Relaxed structures: Pm-3m YAg(110) on Pbcn W2C(010)

4 cells of YAg(110) on 3 of W2C(010), with [1-10] along [001]; the film is strained by +1.7% and −2.2% in the plane and +0.5% along its normal. The learned potential PET-MAD placed the film on the substrate, for up to three pairs of terminations. DFT then relaxed up to 6 Å on each side of the interface, with the rest of the substrate held and the rest of the film rigid, and the same atoms of each slab alone.

The interface (20 Ag, 24 C, 48 W and 20 Y atoms), relaxed in r2SCAN+rVV10:
112
Lattice="0 5.1941 0 -14.1144 0 0 0 0 38.4" pbc="T T F"
C -11.767 3.896 7.619
C -7.062 3.896 7.619
C -2.357 3.896 7.619
W -10.771 0.396 7.906
W -6.066 0.396 7.906
W -1.361 0.396 7.906
W -12.745 2.192 7.909
W -8.04 2.192 7.909
W -3.335 2.192 7.909
C -9.411 1.294 9.246
C -4.706 1.294 9.246
C -0.001 1.294 9.246
W -10.602 3.009 9.253
W -5.897 3.009 9.253
W -1.192 3.009 9.253
W -12.921 4.775 9.255
W -8.216 4.775 9.255
W -3.511 4.775 9.255
W -10.614 0.425 10.775
W -5.91 0.425 10.775
W -1.205 0.425 10.775
W -12.911 2.167 10.773
W -8.207 2.167 10.773
W -3.502 2.167 10.773
C -9.41 3.893 10.762
C -4.705 3.893 10.762
C 0 3.893 10.762
C -11.762 1.299 12.313
C -7.057 1.299 12.313
C -2.352 1.299 12.313
W -10.549 3.02 12.287
W -5.844 3.02 12.287
W -1.139 3.02 12.287
W -12.976 4.77 12.289
W -8.271 4.77 12.289
W -3.566 4.77 12.289
W -10.553 0.418 13.795
W -5.853 0.419 13.802
W -1.152 0.415 13.793
W -12.961 2.18 13.791
W -8.258 2.18 13.801
W -3.557 2.177 13.8
C -11.754 3.894 13.771
C -7.051 3.894 13.779
C -2.363 3.898 13.774
C -14.106 1.297 15.306
C -9.42 1.3 15.321
C -4.696 1.298 15.328
W -10.619 3.022 15.343
W -5.906 3.021 15.345
W -1.2 3.023 15.309
W -12.903 4.765 15.322
W -8.207 4.771 15.328
W -3.49 4.772 15.355
W -5.894 0.436 16.822
W -1.196 0.431 16.802
W -12.916 2.158 16.819
W -8.207 2.17 16.8
C -14.109 3.9 16.837
W -10.594 0.44 16.851
W -3.523 2.152 16.862
C -9.409 3.88 16.857
C -4.7 3.907 16.875
W -1.363 3.063 18.183
W -12.739 4.699 18.215
W -8.087 4.76 18.243
W -6.025 3.05 18.278
W -10.738 3.077 18.278
W -3.364 4.71 18.293
C -7.084 1.321 18.408
C -2.217 1.234 18.483
C -11.84 1.327 18.487
Y -13.926 1.431 20.114
Y -10.366 0.818 20.277
Y -3.422 1.79 20.388
Ag -8.712 3.499 20.627
Ag -5.034 4.18 20.639
Y -6.847 1.179 20.696
Ag -1.531 4.227 20.727
Ag -12.163 3.693 20.81
Ag -12.175 1.302 22.886
Ag -1.521 1.312 22.89
Ag -8.721 1.303 23.075
Ag -5.022 1.294 23.146
Y -10.391 3.812 23.149
Y -13.92 3.923 23.15
Y -6.865 3.853 23.13
Y -3.303 4.006 23.133
Y -13.915 1.304 25.66
Y -10.386 1.304 25.66
Y -6.858 1.304 25.66
Y -3.329 1.304 25.66
Ag -12.151 3.901 25.66
Ag -8.622 3.901 25.66
Ag -5.093 3.901 25.66
Ag -1.565 3.901 25.66
Y -13.916 3.896 28.204
Y -10.388 3.896 28.204
Y -6.859 3.896 28.204
Y -3.33 3.896 28.204
Ag -12.149 1.299 28.295
Ag -8.621 1.299 28.295
Ag -5.092 1.299 28.295
Ag -1.564 1.299 28.295
Ag -12.152 3.896 30.606
Ag -8.623 3.896 30.606
Ag -5.095 3.896 30.606
Ag -1.566 3.896 30.606
Y -13.914 1.3 30.779
Y -10.385 1.3 30.779
Y -6.856 1.3 30.779
Y -3.328 1.3 30.779

The strained slab of Pm-3m YAg(110) alone (20 Ag and 20 Y atoms), relaxed in r2SCAN+rVV10:
40
Lattice="0 5.1941 0 -14.1144 0 0 0 0 24" pbc="T T F"
Y -13.877 1.301 6.882
Y -10.348 1.301 6.882
Y -6.82 1.301 6.882
Y -3.291 1.301 6.882
Ag -12.116 3.897 7.057
Ag -8.587 3.897 7.057
Ag -5.059 3.897 7.057
Ag -1.53 3.897 7.057
Ag -12.114 1.3 9.368
Ag -8.585 1.3 9.368
Ag -5.057 1.3 9.368
Ag -1.528 1.3 9.368
Y -13.88 3.897 9.456
Y -10.351 3.897 9.456
Y -6.822 3.897 9.456
Y -3.294 3.897 9.456
Y -13.879 1.305 11.998
Y -10.35 1.305 11.998
Y -6.822 1.305 11.998
Y -3.293 1.305 11.998
Ag -12.114 3.902 11.998
Ag -8.586 3.902 11.998
Ag -5.057 3.902 11.998
Ag -1.529 3.902 11.998
Y -13.88 3.897 14.543
Y -10.351 3.897 14.543
Y -6.823 3.897 14.543
Y -3.294 3.897 14.543
Ag -12.113 1.3 14.633
Ag -8.585 1.3 14.633
Ag -5.056 1.3 14.633
Ag -1.528 1.3 14.633
Ag -12.116 3.897 16.944
Ag -8.587 3.897 16.944
Ag -5.059 3.897 16.944
Ag -1.53 3.897 16.944
Y -13.877 1.301 17.118
Y -10.349 1.301 17.118
Y -6.82 1.301 17.118
Y -3.292 1.301 17.118

The interface (20 Ag, 24 C, 48 W and 20 Y atoms), relaxed in r2SCAN+rVV10:
112
Lattice="0 5.1941 0 -14.1144 0 0 0 0 38.4" pbc="T T F"
C -11.766 1.294 7.639
C -7.061 1.294 7.639
C -2.356 1.294 7.639
W -10.509 2.858 7.98
W -5.804 2.858 7.98
W -1.1 2.858 7.98
W -13.016 4.918 7.982
W -8.311 4.918 7.982
W -3.607 4.918 7.982
W -10.494 0.4 9.203
W -5.789 0.4 9.203
W -1.085 0.4 9.203
W -13.027 2.187 9.204
W -8.322 2.187 9.204
W -3.617 2.187 9.204
C -11.76 3.89 9.211
C -7.056 3.89 9.211
C -2.351 3.89 9.211
C -9.409 1.295 10.793
C -4.705 1.295 10.793
C 0 1.295 10.793
W -10.627 3.035 10.798
W -5.922 3.035 10.798
W -1.218 3.035 10.798
W -12.899 4.747 10.795
W -8.194 4.747 10.795
W -3.489 4.747 10.795
W -10.626 0.425 12.273
W -5.921 0.425 12.273
W -1.216 0.425 12.273
W -12.9 2.166 12.273
W -8.195 2.166 12.273
W -3.49 2.166 12.273
C -9.409 3.893 12.269
C -4.705 3.893 12.269
C 0 3.893 12.269
C -11.764 1.296 13.836
C -7.058 1.294 13.834
C -2.347 1.295 13.841
W -10.549 3.025 13.828
W -5.849 3.028 13.813
W -1.144 3.032 13.819
W -12.969 4.753 13.821
W -8.271 4.759 13.824
W -3.556 4.756 13.816
W -10.527 0.417 15.275
W -5.818 0.411 15.267
W -1.102 0.413 15.272
W -12.997 2.173 15.282
W -8.291 2.17 15.275
W -3.594 2.181 15.256
C -11.77 3.892 15.335
C -7.051 3.891 15.322
C -2.344 3.894 15.327
C -4.734 1.286 16.839
C -14.097 1.301 16.864
C -9.402 1.291 16.897
W -10.646 2.987 16.884
W -5.942 3.039 16.907
W -1.218 3.054 16.908
W -12.878 4.738 16.933
W -8.159 4.791 16.884
W -3.469 4.756 16.893
W -3.484 2.196 18.115
W -10.665 0.31 18.169
W -5.898 0.343 18.213
W -1.207 0.418 18.18
W -12.906 2.226 18.22
W -8.127 2.278 18.17
C -9.407 3.885 18.352
C -4.605 3.917 18.461
C -0.069 3.882 18.505
Y -2.094 3.675 20.235
Y -5.72 3.322 20.403
Y -12.753 4.338 20.366
Ag -3.808 0.886 20.585
Ag -7.46 0.981 20.579
Ag -11.068 1.63 20.587
Y -9.225 3.925 20.642
Ag -0.313 1.486 20.749
Ag -3.865 3.774 22.93
Ag -0.389 3.769 22.953
Y -5.645 1.058 23.068
Y -2.137 1.15 23.088
Y -9.203 1.234 23.12
Ag -11.042 3.79 23.072
Ag -7.371 3.776 23.103
Y -12.714 1.292 23.157
Ag -10.956 1.189 25.642
Ag -7.427 1.189 25.642
Ag -3.899 1.189 25.642
Ag -0.37 1.189 25.642
Y -12.72 3.786 25.642
Y -9.192 3.786 25.642
Y -5.663 3.786 25.642
Y -2.134 3.786 25.642
Y -12.722 1.184 28.187
Y -9.193 1.184 28.187
Y -5.664 1.184 28.187
Y -2.136 1.184 28.187
Ag -10.955 3.781 28.277
Ag -7.426 3.781 28.277
Ag -3.898 3.781 28.277
Ag -0.369 3.781 28.277
Ag -10.957 1.185 30.589
Ag -7.429 1.185 30.589
Ag -3.9 1.185 30.589
Ag -0.372 1.185 30.589
Y -12.719 3.783 30.762
Y -9.19 3.783 30.762
Y -5.662 3.783 30.762
Y -2.133 3.783 30.762
